Relaxed surfaces of La3Sc2Ga3O12 (Ia-3d)

Miller indices refer to the conventional cell with roughly a = 12.8 Å. A slab's termination, or an adsorbate's site, needn't be the most stable one. Unless it was free, the lattice is the bulk crystal's, which may come from another functional.

A (110) slab (24 Ga, 24 La, 96 O and 16 Sc atoms), relaxed in PBEsol with the first 84 atoms held:
160
Lattice="11.0833 0 0 -3.6944 10.4494 0 0 0 33.739" pbc="T T F"
O 4.987 5.156 12.345
O 7.943 5.293 12.345
O 10.588 0.839 12.551
O 2.343 9.611 12.551
La 8.312 0 12.948
Ga -0.924 2.612 12.948
La 0.924 5.225 12.948
Ga 2.771 7.837 12.948
O 8.345 2.425 13.345
O 4.586 8.025 13.345
O 2.343 1.416 13.551
O -0.495 9.033 13.551
La 4.618 0.653 14.079
O 5.636 3.006 14.115
Ga 4.618 4.572 14.079
Ga 8.312 5.878 14.079
O 7.295 7.443 14.115
La -2.771 9.796 14.079
O 0.094 3.364 14.322
O 1.753 7.086 14.322
O 2.803 4.322 14.44
O -0.956 6.128 14.44
O 6.893 0.578 15.004
O 6.037 9.872 15.004
Sc 1.847 2.612 15.21
Sc 7.389 2.612 15.21
Sc 0 7.837 15.21
Sc 5.542 7.837 15.21
O 7.884 4.647 15.417
O 5.046 5.802 15.417
O 0.891 0.903 15.981
O 0.956 9.546 15.981
O 3.6 1.861 16.099
O -1.753 8.589 16.099
Ga 10.16 0.653 16.342
O 9.142 2.218 16.306
La -0.924 4.572 16.342
La 2.771 5.878 16.342
O 3.788 8.231 16.306
Ga 2.771 9.796 16.342
O 1.352 3.808 16.869
O 0.495 6.641 16.869
O 6.433 2.8 17.076
O 6.498 7.649 17.076
La 2.771 0 17.473
Ga 4.618 2.612 17.473
La 6.465 5.225 17.473
Ga -2.771 7.837 17.473
O 4.19 4.386 17.87
O 8.741 6.063 17.87
O 9.79 0.068 18.076
O 3.14 10.381 18.076
La 8.312 1.959 18.604
Ga 0.924 3.265 18.604
O -0.891 3.703 18.64
O 2.739 6.746 18.64
Ga 0.924 7.184 18.604
La 4.618 8.49 18.604
O 4.249 1.403 18.846
O -2.402 9.047 18.846
O 1.293 1.471 18.965
O 0.554 8.978 18.965
O 7.483 4.079 19.529
O 5.448 6.37 19.529
Sc 0 0 19.735
Sc 5.542 0 19.735
Sc -1.847 5.225 19.735
Sc 3.694 5.225 19.735
O 1.941 4.079 19.942
O -0.094 6.37 19.942
O 6.835 1.471 20.505
O 6.096 8.978 20.505
O 9.79 1.403 20.624
O 3.14 9.047 20.624
O 4.65 3.703 20.83
O 8.28 6.746 20.83
La 2.771 1.959 20.866
Ga 6.465 3.265 20.866
Ga 6.465 7.184 20.866
La -0.924 8.49 20.866
O 4.249 0.068 21.394
O -2.402 10.381 21.394
O -1.352 4.386 21.601
O 3.199 6.063 21.601
O 5.383 7.913 7.885
O 2.759 2.399 8.094
O -0.795 8.072 8.077
La 5.914 5.91 8.294
La 2.839 0.019 8.617
Ga -2.394 7.888 8.843
O 5.05 0.964 8.912
Ga 4.338 2.606 8.909
O -3.015 9.564 8.907
O -0.429 5.169 9.167
O 2.388 5.296 9.153
La 0.953 3.389 9.428
La 0.988 7.086 9.447
Ga 4.593 8.505 9.449
O 10.253 1.55 9.459
O 2.817 8.877 9.546
O 5.071 4.059 9.621
O 7.814 6.509 9.567
Ga 8.639 2.029 9.939
O 7.994 3.696 9.922
O 4.902 6.711 10.135
O 1.788 1.116 10.487
O 0.142 9.349 10.498
Sc 0 0.008 10.615
Sc -1.776 5.182 10.6
Sc 1.96 10.381 10.602
Sc 3.579 5.252 10.735
O 5.639 9.324 10.796
O 7.39 1.122 10.911
O 2.37 3.714 11.446
O -0.571 6.74 11.386
O -0.578 3.789 11.568
O 2.352 6.633 11.616
O 4.615 1.595 11.728
O -2.728 8.895 11.745
Ga 2.773 1.942 11.824
La 6.478 3.327 11.809
Ga -0.886 8.508 11.813
La 6.445 7.196 11.855
Ga 10.138 2.633 21.95
La 0.94 5.234 21.908
La 8.307 0.026 22.034
Ga 2.825 7.828 21.973
O 0.882 2.836 22.404
O 0.99 7.649 22.426
O 5.985 6.562 22.528
O 6.957 3.729 22.601
Ga 4.613 0.661 23.12
O 3.539 2.173 23.179
O -1.706 8.301 23.191
Ga -2.818 9.797 23.154
La 8.242 5.835 23.277
O 6.429 0.82 23.427
O 9.267 1.848 23.375
La 4.74 4.436 23.354
O 3.737 8.608 23.417
O 6.44 9.588 23.621
Sc 1.811 2.562 24.149
O 2.259 4.625 24.117
O -0.397 5.847 24.116
Sc 5.69 7.666 24.144
Sc 0.031 7.91 24.156
O 1.239 0.662 24.399
Sc 7.291 2.566 24.376
O 0.58 9.846 24.436
O 7.304 7.038 24.85
O 5.618 3.224 24.934
O 8.6 4.057 25.015
Ga -0.74 4.33 25.035
Ga 2.622 6.174 24.987
O 4.383 6.35 25.014
La 2.721 9.712 25.238
La 10.152 0.939 25.303
O 1.576 7.508 25.515
O 0.31 2.989 25.55
O 7.957 0.846 25.687

A (310) slab (36 Ga, 36 La, 144 O and 24 Sc atoms), relaxed in PBEsol with the first 104 atoms held:
240
Lattice="12.7979 0 0 -6.3989 20.2352 0 0 0 29.1696" pbc="T T F"
O 6.798 5.676 12.109
O -5.147 20.075 12.08
O 7.651 0.597 12.332
O -1.947 9.589 12.265
La 3.199 3.541 12.355
Ga 9.598 3.541 12.355
La 0 18.718 12.355
Ga 6.399 18.718 12.355
O 3.598 12.894 12.467
O 5.708 3.053 12.559
O 2.509 18.262 12.624
O 8.346 10.899 12.701
O 0.691 3.809 12.811
O 2.801 6.031 12.819
O -0.399 12.184 12.822
Sc 3.199 0 12.861
Sc 9.598 0 12.861
O 0.399 8.052 12.9
Sc 0 10.118 12.861
Sc 6.399 10.118 12.861
O -2.801 14.204 12.904
O -0.691 16.426 12.911
O 4.451 9.336 13.021
O 10.289 1.974 13.099
O 7.09 17.182 13.163
O 9.2 7.342 13.255
La 0 1.518 13.367
Ga 6.399 1.518 13.367
La -3.199 16.694 13.367
Ga 3.199 16.694 13.367
O 5.147 19.639 13.39
O 1.947 10.647 13.458
O 5.147 0.16 13.642
O 6 14.559 13.614
O 2.509 1.721 13.855
O 8.908 4.349 13.891
Ga -1.6 13.153 13.873
La 1.6 13.153 13.873
Ga 4.799 13.153 13.873
La 7.999 13.153 13.873
O -1.252 5.911 14.103
O 6 11.747 14.132
O 1.947 15.659 14.288
Ga 0 4.553 14.379
La 6.399 4.553 14.379
O 5.147 6.667 14.356
Ga 3.199 9.612 14.379
La 9.598 9.612 14.379
O -3.598 18.964 14.49
O 3.89 4.097 14.647
O 7.089 9.124 14.583
O 4.451 16.969 14.725
O -0.691 9.88 14.835
O -2.801 12.102 14.842
O 0.399 18.254 14.845
O 9.2 0.039 14.927
O 7.089 2.261 14.935
Sc 3.199 6.071 14.885
Sc 9.598 6.071 14.885
O -0.399 14.122 14.924
Sc 0 16.188 14.885
Sc 6.399 16.188 14.885
O -4.451 15.407 15.045
O 2.509 8.044 15.122
O -0.691 3.018 15.187
O 3.598 13.412 15.279
Ga 3.199 2.529 15.391
La 9.598 2.529 15.391
O 1.252 5.474 15.414
La 0 7.588 15.391
Ga 6.399 7.588 15.391
O -1.947 16.717 15.481
O 0.399 0.394 15.637
O 7.651 6.23 15.666
O 10.289 7.792 15.879
O 3.89 10.42 15.914
Ga -4.799 19.223 15.896
La -1.6 19.223 15.896
Ga 1.6 19.223 15.896
La 4.799 19.223 15.896
O 1.252 11.981 16.127
O 6.798 17.817 16.156
O 4.451 1.494 16.312
Ga 0 10.624 16.402
La 6.399 10.624 16.402
O 7.651 12.738 16.379
Ga -3.199 15.682 16.402
La 3.199 15.682 16.402
O 9.997 4.8 16.514
O 5.708 15.194 16.606
O 1.947 2.805 16.748
O 8.908 10.168 16.671
Sc 0 2.024 16.908
Sc 6.399 2.024 16.908
O 6 4.089 16.869
Sc -3.199 12.141 16.908
Sc 3.199 12.141 16.908
O 0.691 15.951 16.858
O 2.801 18.172 16.866
O 0.399 20.193 16.947
O 3.598 6.11 16.951
O 5.708 8.332 16.958
O 10.85 1.242 17.068
O -2.509 14.115 17.146
O 10.41 6.379 7.946
Ga 3.157 11.623 8.134
O 7.669 8.008 8.153
O 2.521 6.163 8.404
La -0.059 6.427 8.393
O 1.236 8.663 8.389
La -3.182 11.548 8.439
O 3.5 1.087 8.556
O -0.963 11.063 8.608
O 12.319 0.228 8.732
Ga 6.629 6.623 8.713
Sc 9.602 7.823 8.937
Sc 3.078 8.096 8.921
O 7.367 11.917 8.862
O 9.793 2.089 8.96
O -0.735 4.406 8.98
O 7.193 5.003 9.028
O 3.952 10.014 9.035
La 9.727 4.409 9.183
O 5.136 7.519 9.24
O -4.242 18.713 9.201
Ga -0.051 9.581 9.326
La 6.42 9.667 9.367
Ga 3.003 4.866 9.515
La 1.555 0.69 9.568
O -1.265 8.203 9.615
O 5.946 2.441 9.705
O 9.054 9.817 9.726
Ga 11.129 1.099 9.759
O 2.449 12.452 9.829
Ga 4.727 1.025 9.899
La 7.845 1.179 10.011
O 5.159 13.985 10.138
O 1.952 3.583 10.18
Ga 6.469 12.679 10.316
O -0.41 19.94 10.294
La -0.029 12.598 10.378
O -1.208 14.694 10.414
La 3.272 17.847 10.435
O 9.156 6.754 10.498
O -2.632 12.258 10.538
Ga -3.477 17.857 10.458
O 4.44 4.968 10.636
O 1.074 17.052 10.602
O 3.49 20.131 10.748
Sc -0.028 3.951 10.803
Sc 6.383 4.051 10.758
O 0.459 6.119 10.776
O -0.471 1.971 10.933
O 2.803 8.12 10.892
O 0.68 10.37 10.883
Sc 3.258 14.018 10.915
O 8.304 3.311 11.035
Sc -3.104 14.257 10.987
O -3.922 16.132 10.975
O 5.543 17.851 10.951
O 5.734 11.141 11.129
O 3.513 1.282 11.322
La 3.183 10.599 11.306
O 7.716 13.64 11.336
Ga 0.105 15.69 11.341
O 10.819 4.579 11.42
Ga -3.194 10.603 11.361
La 6.295 15.698 11.396
O 6.827 8.518 11.519
O 1.286 14.235 11.595
O 3.794 15.854 11.775
La -1.583 6.973 11.887
Ga 1.587 7.067 11.892
La 4.811 7.087 11.948
Ga 7.987 7.064 11.909
O -2.533 18.446 11.902
O 0.693 9.11 17.164
O -3.643 19.509 17.284
O -1.253 11.594 17.391
La 0.023 13.63 17.397
Ga 6.387 13.642 17.426
Ga 9.587 8.559 17.487
O 8.368 2.498 17.553
La 3.185 8.499 17.608
O -0.534 6.485 17.657
O 5.151 12.324 17.7
La 1.592 5.048 17.9
O 2.533 13.939 17.876
O -0.35 3.677 18.026
Ga 4.789 5.036 17.963
Ga 11.173 4.991 17.956
La 8.052 5.197 18.031
O -3.861 16.464 17.991
O -1.285 18.057 18.126
O 8.273 7.551 18.244
Ga 9.456 1.263 18.258
La 6.472 16.731 18.321
Ga 0.009 16.746 18.4
O 5.154 18.846 18.427
La 3.346 1.696 18.545
O 2.759 10.891 18.467
O 0.788 1.101 18.691
O -1.901 8.987 18.671
O 5.694 1.649 18.759
O 3.548 3.975 18.826
Sc 6.371 8.073 18.815
Sc -0.018 8.165 18.799
O 3.931 16.314 18.823
Sc -3.202 18.407 18.842
O 6.01 6.065 18.898
O 1.728 7.195 18.857
O 6.842 10.156 18.873
O -3.665 12.26 18.915
Sc 3.078 18.217 18.859
O 7.032 14.484 19.086
Ga -6.155 19.73 19.053
O -0.761 15.252 19.216
O 9.903 4.952 19.262
O 1.219 17.777 19.312
O 2.579 20.187 19.337
O 4.597 8.797 19.445
La -3.112 14.446 19.435
La -0.09 19.884 19.397
Ga 3.068 14.725 19.536
O 0.418 12.531 19.611
O -5.159 18.335 19.645
O -2.388 19.891 19.794
Ga 1.577 11.046 19.935
Ga 7.997 11.089 19.943
La -1.684 10.95 19.968
La 4.642 10.994 20.011
O 0.312 9.73 20.09
O 4.415 13.703 20.298
Sc 0.045 14.117 20.697
O 1.768 15.008 20.73
Sc 6.174 13.887 20.766
O 6.733 12.125 20.907
O 9.241 10.336 20.977
O -1.859 13.514 20.979
O 2.797 11.221 21.252

A (110) slab (24 Ga, 24 La, 96 O and 16 Sc atoms), relaxed in PBEsol with the first 94 atoms held:
160
Lattice="11.0833 0 0 -3.6944 10.4494 0 0 0 34.5092" pbc="T T F"
O 0.891 2.8 12.138
O 0.956 7.649 12.138
O 6.893 3.808 12.345
O 6.037 6.641 12.345
Ga 4.618 0.653 12.873
O 3.6 2.218 12.909
La 4.618 4.572 12.873
La 8.312 5.878 12.873
O -1.753 8.231 12.909
Ga -2.771 9.796 12.873
O 9.142 1.861 13.115
O 3.788 8.589 13.115
O 6.433 0.903 13.234
O 6.498 9.546 13.234
O 2.343 4.647 13.797
O -0.495 5.802 13.797
Sc 1.847 2.612 14.004
Sc 7.389 2.612 14.004
Sc 0 7.837 14.004
Sc 5.542 7.837 14.004
O 1.352 0.578 14.21
O 0.495 9.872 14.21
O 8.345 4.322 14.774
O 4.586 6.128 14.774
O 5.636 3.364 14.893
O 7.295 7.086 14.893
La 10.16 0.653 15.135
O 0.094 3.006 15.099
Ga -0.924 4.572 15.135
Ga 2.771 5.878 15.135
O 1.753 7.443 15.099
La 2.771 9.796 15.135
O 7.884 1.416 15.663
O 5.046 9.033 15.663
O 2.803 2.425 15.869
O -0.956 8.025 15.869
La 2.771 0 16.266
Ga 4.618 2.612 16.266
La 6.465 5.225 16.266
Ga -2.771 7.837 16.266
O 5.046 0.839 16.663
O -3.199 9.611 16.663
O -0.554 5.156 16.869
O 2.402 5.293 16.869
O 10.127 1.522 17.433
Ga 8.312 1.959 17.397
La 0.924 3.265 17.397
La 0.924 7.184 17.397
Ga 4.618 8.49 17.397
O 2.803 8.928 17.433
O 4.987 3.822 17.64
O 7.943 6.627 17.64
O 7.943 3.754 17.758
O 4.987 6.696 17.758
O 1.753 1.145 18.322
O 0.094 9.304 18.322
Sc 0 0 18.528
Sc 5.542 0 18.528
Sc -1.847 5.225 18.528
Sc 3.694 5.225 18.528
O 7.295 1.145 18.735
O 5.636 9.304 18.735
O 2.402 3.754 19.299
O -0.554 6.696 19.299
O -0.554 3.822 19.417
O 2.402 6.627 19.417
O 4.586 1.522 19.624
O -2.739 8.928 19.624
Ga 2.771 1.959 19.66
La 6.465 3.265 19.66
La 6.465 7.184 19.66
Ga -0.924 8.49 19.66
O 4.987 5.156 20.187
O 7.943 5.293 20.187
O 10.588 0.839 20.394
O 2.343 9.611 20.394
La 8.312 0 20.791
Ga -0.924 2.612 20.791
La 0.924 5.225 20.791
Ga 2.771 7.837 20.791
O 8.345 2.425 21.188
O 4.586 8.025 21.188
O 2.343 1.416 21.394
O -0.495 9.033 21.394
La 4.618 0.653 21.922
Ga 4.618 4.572 21.922
Ga 8.312 5.878 21.922
La -2.771 9.796 21.922
O 5.636 3.006 21.958
O 7.295 7.443 21.958
O 0.094 3.364 22.164
O 1.753 7.086 22.164
O 2.803 4.322 22.283
O -0.956 6.128 22.283
O 9.711 0.048 7.994
O 3.219 10.401 7.994
La 8.319 1.857 8.349
O -1.028 3.698 8.33
O 2.875 6.751 8.33
La 4.611 8.592 8.349
Ga 0.785 3.463 8.44
Ga 1.063 6.987 8.44
O 1.193 1.663 8.833
O 0.654 8.787 8.833
O 7.552 3.94 9.323
O 5.379 6.509 9.323
Sc 10.961 0.22 9.505
Sc 1.97 10.229 9.505
Sc 9.201 5.064 9.579
Sc 3.729 5.386 9.579
O 1.984 4.171 9.728
O -0.137 6.278 9.728
O 6.791 1.424 10.246
O 6.14 9.026 10.246
O 9.717 1.488 10.388
O 4.638 3.669 10.45
O 8.293 6.78 10.45
O 3.213 8.962 10.388
Ga 6.455 3.228 10.614
Ga 6.476 7.222 10.614
La 2.673 1.988 10.655
La -0.826 8.462 10.655
O 4.245 0.121 11.076
O -2.397 10.328 11.076
O -1.357 4.38 11.384
O 3.204 6.07 11.384
La 8.312 0 11.791
Ga 10.152 2.625 11.802
La 0.924 5.225 11.806
Ga 2.779 7.824 11.802
O 6.925 0.504 22.846
O 6.006 9.945 22.846
Sc 1.851 2.677 23.111
Sc -0.004 7.773 23.111
Sc 7.388 2.612 23.162
O 7.868 4.62 23.211
O 5.063 5.829 23.211
Sc 5.542 7.837 23.162
O 0.88 0.905 23.91
Ga 10.16 0.938 23.876
O 3.575 1.821 23.853
O -1.728 8.628 23.853
O 0.967 9.545 23.91
Ga 2.77 9.511 23.876
O 9.145 2.302 24.268
La -0.839 4.649 24.334
La 2.686 5.8 24.334
O 3.786 8.147 24.268
O 1.327 3.895 24.589
O 0.521 6.554 24.589
O 6.314 2.872 24.805
O 6.617 7.577 24.805
La 6.465 5.225 25.123
Ga 4.525 2.678 25.271
Ga -2.678 7.771 25.271
La 2.771 0 25.44
O 4.224 4.483 25.595
O 8.706 5.966 25.595
O 4.076 1.388 26.49
O -2.229 9.061 26.49

A (111) slab (36 Ga, 36 La, 144 O and 24 Sc atoms), relaxed in PBEsol with the first 86 atoms held:
240
Lattice="18.099 0 0 9.0495 15.6742 0 0 0 27.6792" pbc="T T F"
O 8.161 3.822 11.916
O 10.708 5.156 11.916
O 8.279 6.696 11.916
O 7.184 0.839 11.975
O 13.781 5.802 11.975
O 6.184 9.033 11.975
O 17.893 6.37 12.376
O 21.735 12.31 12.376
O 14.669 12.668 12.376
Sc 0 0 12.47
Sc 9.049 0 12.47
Sc 4.525 7.837 12.47
Sc 13.574 7.837 12.47
O 12.479 3.006 12.564
O 5.414 3.364 12.564
O 9.256 9.304 12.564
O 20.965 6.641 12.966
O 18.869 8.978 13.025
O 13.368 9.872 12.966
O 16.44 10.518 13.025
O 18.988 11.852 13.025
O 19.964 14.835 12.966
O 3.755 0.903 13.362
O 15.44 2.8 13.362
La 10.181 3.265 13.394
Ga 19.23 3.265 13.394
La 6.787 5.225 13.394
La 15.837 5.225 13.394
La 10.181 7.184 13.394
Ga 19.23 7.184 13.394
O 15.44 7.649 13.426
O 21.853 9.546 13.426
Ga 14.705 11.103 13.394
La 23.755 11.103 13.394
O 7.954 11.971 13.362
Ga 11.312 13.062 13.394
Ga 20.361 13.062 13.394
O 17.004 14.153 13.426
La 14.705 15.021 13.394
Ga 23.755 15.021 13.394
O 13.368 0.578 13.822
O 18.869 1.471 13.763
O 2.866 3.808 13.822
O 10.915 11.288 13.822
O 9.938 14.272 13.763
O 25.489 15.606 13.763
O 9.256 1.145 14.224
O 5.414 7.086 14.224
O 12.479 7.443 14.224
Sc 4.525 2.612 14.318
Sc 13.574 2.612 14.318
Sc 9.049 10.449 14.318
Sc 18.099 10.449 14.318
O 17.893 4.079 14.411
O 23.719 13.456 14.411
O 12.685 13.813 14.411
O 6.184 1.416 14.813
O 13.781 4.647 14.813
O 7.184 9.611 14.813
O 8.279 3.754 14.872
O 10.708 5.293 14.872
O 8.161 6.627 14.872
La 2.262 0 15.241
La 11.312 0 15.241
Ga 7.918 1.959 15.241
La 16.968 1.959 15.241
La 3.394 5.878 15.241
Ga 12.443 5.878 15.241
O 19.194 6.746 15.209
Ga 6.787 7.837 15.241
Ga 15.837 7.837 15.241
La 12.443 9.796 15.241
Ga 21.493 9.796 15.241
O 14.344 11.353 15.209
O 20.758 13.249 15.209
La 7.918 13.715 15.241
Ga 16.968 13.715 15.241
O 11.709 2.425 15.273
O 5.295 4.322 15.273
O 10.145 8.928 15.273
O 17.21 9.047 15.61
O 19.758 10.381 15.61
O 17.329 11.92 15.61
O 16.234 6.063 15.669
O 22.83 11.027 15.669
O 15.233 14.258 15.669
La 20.278 5.204 7.854
O 20.792 7.304 7.927
O 14.054 9.659 7.929
La 12.47 11.15 7.851
O 2.578 2.959 8.066
O 14.858 4.051 8.105
O 7.258 10.964 8.123
O 10.334 11.922 8.074
O 5.089 0.785 8.177
La 7.57 3.259 8.246
La 11.424 4.889 8.247
La 8.045 7.455 8.242
Ga 25.056 12.721 8.332
O 8.232 13.982 8.408
O 8.696 1.365 8.547
O 2.101 0.095 8.581
O 16.719 1.729 8.582
O 11.812 2.21 8.592
O 12.535 6.76 8.566
O 5.912 7.525 8.628
Ga 16.511 3.519 8.744
O 18.181 4.279 8.717
O 12.768 13.413 8.703
Ga 12.876 15.253 8.726
O 23.602 13.635 8.833
Sc 4.274 2.569 8.912
O 4.547 4.631 8.888
O 10.816 9.406 8.907
Sc 9.157 10.646 8.928
Sc 13.671 2.731 9.034
O 9.616 3.807 9.234
O 7.431 5.393 9.216
O 9.959 6.507 9.224
Ga 10.183 1.96 9.493
La 19.104 1.957 9.555
Ga 5.597 5.978 9.598
La 14.677 6.143 9.62
Ga 11.387 7.795 9.593
Ga 20.395 7.753 9.638
Ga 14.617 9.834 9.642
La 10.286 13.773 9.585
La 23.617 9.786 9.686
La 24.971 15.457 9.738
La 15.986 15.608 9.663
O 6.342 2.516 9.834
O 8.078 8.932 9.816
O 12.831 4.327 9.894
O 16.791 6.656 9.912
O 21.983 11.224 9.874
O 15.484 13.502 9.929
O 20.019 5.887 10.12
O 13.187 11.056 10.122
O 21.1 14.449 10.101
O 19.052 8.807 10.226
O 16.212 10.458 10.209
O 19.026 12.03 10.169
Ga 19.499 13.717 10.179
O 14.373 1.735 10.538
O 3.362 2.293 10.616
Sc 18.098 5.312 10.623
O 9.314 11.596 10.62
Sc 13.65 13.018 10.62
Sc 22.613 12.977 10.552
O 16.167 4.083 10.699
Sc 9.027 5.238 10.727
O 14.513 8.244 10.671
O 21.829 8.467 10.663
O 18.004 14.656 10.657
O 13.53 15.233 10.731
O 24.39 11.858 11.013
O 1.57 0.173 11.207
O 17.142 1.29 11.233
O 8.351 14.193 11.183
O 10.236 1.496 11.279
O 5.273 6.095 11.409
O 11.695 8.028 11.401
La 17.019 8.546 11.369
La 20.321 10.411 11.419
La 16.957 12.314 11.384
La 12.466 0.578 11.598
Ga 3.265 0.708 11.601
Ga 15.811 2.469 11.583
O 19.12 3.682 11.574
La 3.34 4.585 11.589
Ga 7.9 8.519 11.646
La 11.344 10.473 11.59
Ga 7.956 12.438 11.592
O 11.733 12.916 11.58
O 23.439 14.746 11.582
Ga 6.777 2.594 11.659
Ga 12.464 4.607 11.713
O 3.564 1.775 15.838
O 8.825 11.688 15.86
O 14.703 1.993 15.982
Sc 22.752 13.03 16.219
O 18.293 14.513 16.23
Sc 18.031 5.032 16.273
Sc 13.425 13.162 16.253
O 21.474 8.31 16.406
O 14.565 8.593 16.405
O 19.919 4.286 16.615
Sc 8.856 5.374 16.641
O 11.901 11.826 16.585
O 22.347 15.097 16.729
O 16.675 0.052 16.768
O 16.763 3.637 16.915
La 19.118 8.372 16.854
La 15.777 10.641 16.857
O 24.585 12.739 16.918
O 12.88 14.918 16.922
O 7.81 1.316 16.957
O 12.995 5.939 16.995
O 6.354 8.298 16.97
Ga 14.818 0.49 17.118
La 5.524 0.785 17.133
Ga 2.702 2.796 17.124
Ga 11.247 2.897 17.067
La 7.093 10.567 17.114
Ga 10.184 11.912 17.129
La 19.425 12.627 17.143
Ga 5.469 4.432 17.214
Ga 10.106 8.67 17.207
O 1.271 1.278 17.285
La 14.516 4.092 17.252
O 9.745 13.85 17.302
O 10.696 1.088 17.411
O 10.075 4.109 17.488
O 7.138 4.892 17.52
O 4.318 5.921 17.458
O 9.326 7.128 17.52
O 11.97 8.81 17.454
Sc 13.432 7.598 17.781
Sc 4.754 7.768 17.817
Sc 9.047 0.016 17.857
O 4.428 2.971 17.932
O 18.056 6.517 17.899
O 9.439 10.359 17.946
O 21.642 12.288 17.927
O 14.605 12.383 17.916
Sc 9.18 15.554 17.943
O 12.835 2.679 18.054
Ga 16.55 7.233 18.457
Ga 21.567 10.641 18.531
Ga 15.951 13.347 18.515
O 19.556 14.426 18.61
O 17.045 9.072 18.679
O 19.711 10.294 18.748
O 17.267 11.989 18.738
La 12.403 0.383 18.83
O 16.273 15.031 18.754
O 14.632 0.523 18.906
O 14.94 6.822 18.952
O 22.642 9.383 19.047
Sc 18.008 10.448 19.559
